Relaxed surfaces of PbBi2Nb2O9 (I4/mmm)

Miller indices refer to the conventional cell with roughly a = 4.0 Å, c = 25.1 Å. A slab's termination, or an adsorbate's site, needn't be the most stable one. Unless it was free, the lattice is the bulk crystal's, which may come from another functional.

A (116) slab (10 Bi, 10 Nb, 45 O and 5 Pb atoms), relaxed in r2SCAN+rVV10 with the first 38 atoms held:
70
Lattice="5.5304 0 0 0 14.7679 0 0 0 28.4548" pbc="T T F"
O 1.383 1.171 11.94
O 4.148 1.171 11.94
Pb 0 8.555 11.94
O 2.765 8.555 11.94
O 1.383 10.962 11.903
O 4.148 10.962 11.903
O 0 13.44 11.914
O 0 3.67 11.965
O 1.383 6.147 11.976
O 4.148 6.147 11.976
Bi 2.765 14.161 12.404
Nb 0 5.211 13.012
Nb 2.765 10.345 13.155
Bi 0 1.395 13.763
O 0 7.001 14.227
Pb 2.765 7.001 14.227
O 1.383 9.409 14.191
O 4.148 9.409 14.191
O 2.765 11.886 14.202
O 1.383 14.385 14.227
O 4.148 14.385 14.227
O 2.765 2.117 14.253
O 1.383 4.594 14.264
O 4.148 4.594 14.264
Bi 0 12.608 14.691
Nb 2.765 3.658 15.3
Nb 0 8.792 15.443
Bi 2.765 14.61 16.051
O 0 0.563 16.541
Pb 0 5.448 16.515
O 2.765 5.448 16.515
O 1.383 7.856 16.478
O 4.148 7.856 16.478
O 0 10.333 16.489
O 1.383 12.832 16.515
O 4.148 12.832 16.515
O 1.383 3.041 16.552
O 4.148 3.041 16.552
O 0 8.6 6.952
Nb 0 8.5 8.674
O 1.424 7.507 9.463
O 4.106 7.507 9.463
O 0 10.154 9.543
Pb 2.765 10.947 9.522
O 1.329 2.568 9.735
O 4.202 2.568 9.735
O 1.408 12.671 9.685
O 4.123 12.671 9.685
Bi 0 4.205 9.763
O 2.765 5.02 10.044
Bi 0 0.785 10.257
Nb 2.765 6.811 10.69
Nb 0 12.034 10.729
Bi 2.765 3.025 11.354
Bi 2.765 10.978 17.101
Nb 0 1.969 17.725
Nb 2.765 7.192 17.765
Bi 0 13.218 18.198
O 2.765 8.983 18.411
Bi 0 9.798 18.692
O 1.329 11.435 18.72
O 4.202 11.435 18.72
O 1.408 1.332 18.77
O 4.123 1.332 18.77
Pb 2.765 3.056 18.933
O 0 3.849 18.912
O 1.424 6.496 18.992
O 4.106 6.496 18.992
Nb 0 5.503 19.781
O 0 5.403 21.502

A (001) slab (2 Bi, 2 Nb, 9 O and 1 Pb atoms), relaxed in r2SCAN+rVV10 with the first 4 atoms held:
14
Lattice="3.9106 0 0 0 3.9106 0 0 0 25.0268" pbc="T T F"
O 1.955 0 11.528
O 0 1.955 11.528
Bi 1.955 1.955 12.738
O 0 0 13.61
O 1.955 0 7.381
O 0 1.955 7.381
Nb 1.955 1.955 7.673
O 1.955 1.955 9.499
Bi 0 0 10.315
Nb 0 0 15.495
O 1.955 0 15.672
O 0 1.955 15.672
Pb 1.955 1.955 17.536
O 0 0 17.567

A (001) slab (8 Bi, 8 Nb, 36 O and 4 Pb atoms), relaxed in r2SCAN+rVV10 with the first 32 atoms held:
56
Lattice="3.9106 0 0 0 7.8212 0 0 0 39.2157" pbc="T T F"
O 1.955 0 13.499
O 0 1.955 13.499
O 1.955 3.911 13.499
O 0 5.866 13.499
Bi 1.955 1.955 14.709
Bi 1.955 5.866 14.709
O 0 0 15.581
O 0 3.911 15.581
Nb 0 0 17.444
Nb 0 3.911 17.444
O 1.955 0 17.637
O 0 1.955 17.637
O 1.955 3.911 17.637
O 0 5.866 17.637
O 0 0 19.608
Pb 1.955 1.955 19.608
O 0 3.911 19.608
Pb 1.955 5.866 19.608
O 1.955 0 21.579
O 0 1.955 21.579
O 1.955 3.911 21.579
O 0 5.866 21.579
Nb 0 0 21.772
Nb 0 3.911 21.772
O 0 0 23.635
O 0 3.911 23.635
Bi 1.955 1.955 24.506
Bi 1.955 5.866 24.506
O 1.955 0 25.717
O 0 1.955 25.717
O 1.955 3.911 25.717
O 0 5.866 25.717
O 1.955 6.276 7.341
Pb 0 7.656 7.257
O 1.955 0.526 8.82
O 0 6.418 9.211
Nb 1.955 6.016 9.273
O 0 2.325 9.41
O 1.955 4.175 9.381
Nb 1.955 2.201 9.659
O 1.955 6.456 11.157
O 1.955 2.034 11.465
Bi 0 7.676 12.19
Bi 0 3.791 12.34
Bi 0 3.791 26.876
Bi 0 7.676 27.026
O 1.955 2.034 27.751
O 1.955 6.456 28.059
Nb 1.955 2.201 29.557
O 0 2.325 29.805
O 1.955 4.175 29.835
Nb 1.955 6.016 29.942
O 0 6.418 30.005
O 1.955 0.526 30.396
O 1.955 6.276 31.874
Pb 0 7.656 31.959
